Relaxed point defects in Ba3Y2Zr2Si16N28 (P3m1)

Each is one defect in a periodic cell, named by the atoms that it adds and removes. Nearby atoms may have rearranged, and its site needn't be the most stable one. Unless it was free, the lattice is the bulk crystal's, which may come from another functional.

One N vacancy (Ba9N83Si48Y6Zr6, net moment 1 μB), relaxed in r2SCAN:
152
Lattice="-8.975 -5.1817 0 8.975 -5.1817 0 0 0 19.5272" pbc="T T T"
N -8.97 -5.182 0.233
N -2.984 -5.186 0.24
N 2.994 -5.186 0.233
Y -2.977 -8.638 1.372
Y -5.963 -3.466 1.372
Y 0.009 -3.466 1.372
Si -8.961 -5.186 2.151
Si -2.967 -5.196 2.17
Si 3.002 -5.192 2.151
Ba 0.013 -6.917 2.627
Ba -2.968 -1.74 2.627
Ba 3.014 -1.742 2.627
N -1.355 -9.554 2.748
N 3.018 -6.787 2.743
N -7.571 -4.401 2.743
N 1.613 -4.413 2.748
N 4.382 -4.388 2.732
N 0.008 -1.601 2.732
N -2.963 -6.787 2.766
N -4.347 -4.399 2.763
N -1.587 -4.404 2.766
Si 3.042 -6.992 4.448
Si -7.382 -4.32 4.448
Si 4.579 -4.287 4.441
Si 0.019 -1.822 4.441
Si -1.538 -9.469 4.461
Si -2.959 -6.998 4.481
Si -4.528 -4.295 4.475
Si -1.402 -4.302 4.481
Si 1.448 -4.297 4.461
N 1.607 -7.837 4.941
N -5.954 -5.138 4.949
N 6.006 -5.133 4.925
N -4.511 -2.638 4.949
N -1.413 -2.639 4.947
N 1.465 -2.635 4.925
N 4.571 -2.638 4.947
N -1.522 -7.815 4.986
N 0.023 -5.138 4.986
N 3.029 -5.187 5.131
N 0.024 -0.03 5.131
N -2.939 -5.212 5.205
Zr 0.166 -7.005 6.286
Zr 3.005 -1.756 6.307
Zr -2.96 -1.725 6.307
Si 3.053 -5.167 6.951
Si 0.018 -0.06 6.951
Si -2.999 -5.177 7.058
N 0.046 -8.796 7.463
N -4.38 -6.028 7.546
N 1.657 -6.006 7.463
N 4.448 -5.979 7.504
N -2.953 -3.556 7.546
N 3.009 -3.553 7.517
N 1.419 -0.863 7.504
N -1.402 -0.83 7.517
Si -1.298 -6.16 8.81
Si -0.013 -8.54 9.129
Si 1.406 -6.083 9.129
Si 7.401 -6.068 9.196
Si -4.569 -6.035 9.236
Si 4.539 -6.049 9.189
Si -3.041 -3.389 9.236
Si 2.972 -3.376 9.196
Si 1.525 -0.906 9.189
N -1.447 -7.706 9.675
N -0.033 -5.257 9.675
N -4.633 -7.683 9.825
N 1.36 -7.694 9.793
N 4.55 -7.67 9.796
N -6.041 -5.288 9.796
N 5.972 -5.278 9.801
N -1.646 -2.509 9.825
N 1.574 -2.533 9.801
N 2.978 -5.165 9.888
N 8.953 -5.179 9.888
N -3.157 -5.086 9.935
Zr -3.004 -8.59 10.86
Zr 2.976 -8.627 10.898
Zr -0.047 -3.467 10.86
Si -0.019 -10.351 11.729
Si -3.037 -5.155 11.718
Si 2.971 -5.172 11.729
Ba -0.044 -6.883 12.2
N -1.417 -9.524 12.286
N 1.384 -9.54 12.298
Ba 5.961 -6.885 12.254
N -3.014 -6.781 12.29
N 2.971 -6.792 12.298
N -4.432 -4.35 12.329
N -1.618 -4.362 12.29
N 1.556 -4.374 12.286
N 4.372 -4.359 12.294
Ba 2.96 -1.719 12.254
N -0.022 -1.607 12.294
Si -1.582 -9.441 14.009
Si 1.542 -9.447 14.018
Si -3.011 -6.974 14.01
Si 2.969 -6.976 14.018
Si -4.585 -4.262 14.039
Si -1.449 -4.269 14.01
Si 1.402 -4.273 14.009
Si 4.541 -4.266 14.01
Si -0.018 -1.8 14.01
N -4.4 -7.82 14.533
N -1.615 -7.815 14.529
N 1.574 -7.818 14.528
N -0.023 -5.057 14.529
N 5.97 -5.051 14.532
N -1.411 -2.642 14.533
N 1.376 -2.645 14.532
N 4.359 -7.814 14.557
N -6.011 -5.049 14.557
N -3.01 -5.171 14.763
N 2.974 -5.172 14.757
N 8.958 -5.171 14.757
Y -0.011 -6.903 15.918
Y 5.976 -6.901 15.926
Y 2.981 -1.725 15.926
Si -0.005 -10.359 16.689
Si -2.997 -5.179 16.69
Si 2.985 -5.179 16.689
Ba -2.995 -8.633 17.191
Ba 2.986 -8.633 17.194
Ba -0.005 -3.453 17.191
N -0.001 -8.772 17.285
N -4.37 -5.975 17.288
N -1.622 -5.973 17.288
N 1.613 -5.977 17.285
N 4.362 -5.969 17.289
N 7.597 -5.972 17.287
N -2.993 -3.592 17.288
N 2.987 -3.593 17.287
N 1.367 -0.793 17.289
Si 0.005 -8.566 18.993
Si -4.545 -6.084 18.995
Si -1.433 -6.082 18.993
Si 1.438 -6.085 18.993
Si 4.551 -6.08 18.995
Si -2.987 -3.385 18.995
Si 2.994 -3.385 18.995
Si -1.554 -0.9 18.995
Si 1.558 -0.901 18.995
N -1.39 -7.715 19.5
N 1.404 -7.72 19.506
N -5.98 -5.302 19.502
N 0.003 -5.302 19.5
N 5.987 -5.299 19.504
N -4.382 -2.533 19.502
N -1.589 -2.536 19.502
N 1.599 -2.536 19.504
N 4.394 -2.538 19.502
